Relaxed structures: Fe5Al2

In Fe5Al2, every Fe atom was replaced by Mn, Co, Ni or Ru. Each began in the structure of Fe5Al2, and the atoms and the lattice relaxed within its symmetry.

Fe5Al2 (R-3m), spin-polarized, relaxed in HSE06 (doubtful):
{"group": "R-3m", "cell": {"a": 4.164, "c": 17.967}, "sites": [["Al", "6c", 0, 0, 0.4268], ["Fe", "3a", 0, 0, 0], ["Fe", "6c", 0, 0, 0.1484], ["Fe", "6c", 0, 0, 0.2857]]}

Mn5Al2 (R-3m), spin-polarized, relaxed in r2SCAN (doubtful):
{"group": "R-3m", "cell": {"a": 4.212, "c": 18.473}, "sites": [["Al", "6c", 0, 0, 0.4248], ["Mn", "3a", 0, 0, 0], ["Mn", "6c", 0, 0, 0.138], ["Mn", "6c", 0, 0, 0.2863]]}

Mn5Al2 (R-3m), spin-polarized, relaxed in HSE06 (doubtful):
{"group": "R-3m", "cell": {"a": 4.468, "c": 19.698}, "sites": [["Al", "6c", 0, 0, 0.4255], ["Mn", "3a", 0, 0, 0], ["Mn", "6c", 0, 0, 0.1417], ["Mn", "6c", 0, 0, 0.2834]]}

Co5Al2 (R-3m), spin-polarized, relaxed in r2SCAN (doubtful):
{"group": "R-3m", "cell": {"a": 4.006, "c": 17.395}, "sites": [["Al", "6c", 0, 0, 0.4244], ["Co", "3a", 0, 0, 0], ["Co", "6c", 0, 0, 0.1437], ["Co", "6c", 0, 0, 0.2863]]}

Co5Al2 (R-3m), spin-polarized, relaxed in HSE06 (doubtful):
{"group": "R-3m", "cell": {"a": 4.075, "c": 17.848}, "sites": [["Al", "6c", 0, 0, 0.4228], ["Co", "3a", 0, 0, 0], ["Co", "6c", 0, 0, 0.1474], ["Co", "6c", 0, 0, 0.2865]]}

Ni5Al2 (R-3m), unstable to distortion according to a learned potential, relaxed in r2SCAN:
{"group": "R-3m", "cell": {"a": 3.951, "c": 17.327}, "sites": [["Al", "6c", 0, 0, 0.4228], ["Ni", "3a", 0, 0, 0], ["Ni", "6c", 0, 0, 0.139], ["Ni", "6c", 0, 0, 0.2834]]}

Ni5Al2 (R-3m), unstable to distortion according to a learned potential, relaxed in HSE06:
{"group": "R-3m", "cell": {"a": 3.942, "c": 17.436}, "sites": [["Al", "6c", 0, 0, 0.4221], ["Ni", "3a", 0, 0, 0], ["Ni", "6c", 0, 0, 0.1382], ["Ni", "6c", 0, 0, 0.2835]]}

Ru5Al2 (R-3m), spin-polarized, unstable to distortion according to a learned potential, relaxed in HSE06 (doubtful):
{"group": "R-3m", "cell": {"a": 4.259, "c": 18.621}, "sites": [["Al", "6c", 0, 0, 0.4263], ["Ru", "3a", 0, 0, 0], ["Ru", "6c", 0, 0, 0.1422], ["Ru", "6c", 0, 0, 0.2876]]}

Ru5Al2 (R-3m), held on the lattice of Fe5Al2, spin-polarized, relaxed in PBEsol:
{"group": "R-3m", "cell": {"a": 4.019, "c": 17.37}, "sites": [["Al", "6c", 0, 0, 0.4271], ["Ru", "3a", 0, 0, 0], ["Ru", "6c", 0, 0, 0.1386], ["Ru", "6c", 0, 0, 0.2846]]}

Ru5Al2 (R-3m), held on the lattice of Fe5Al2, spin-polarized, relaxed in r2SCAN (doubtful):
{"group": "R-3m", "cell": {"a": 4.099, "c": 17.605}, "sites": [["Al", "6c", 0, 0, 0.4273], ["Ru", "3a", 0, 0, 0], ["Ru", "6c", 0, 0, 0.1386], ["Ru", "6c", 0, 0, 0.2853]]}

Ru5Al2 (R-3m), held on the lattice of Fe5Al2, spin-polarized, relaxed in HSE06 (doubtful):
{"group": "R-3m", "cell": {"a": 4.164, "c": 17.972}, "sites": [["Al", "6c", 0, 0, 0.4267], ["Ru", "3a", 0, 0, 0], ["Ru", "6c", 0, 0, 0.1381], ["Ru", "6c", 0, 0, 0.2863]]}
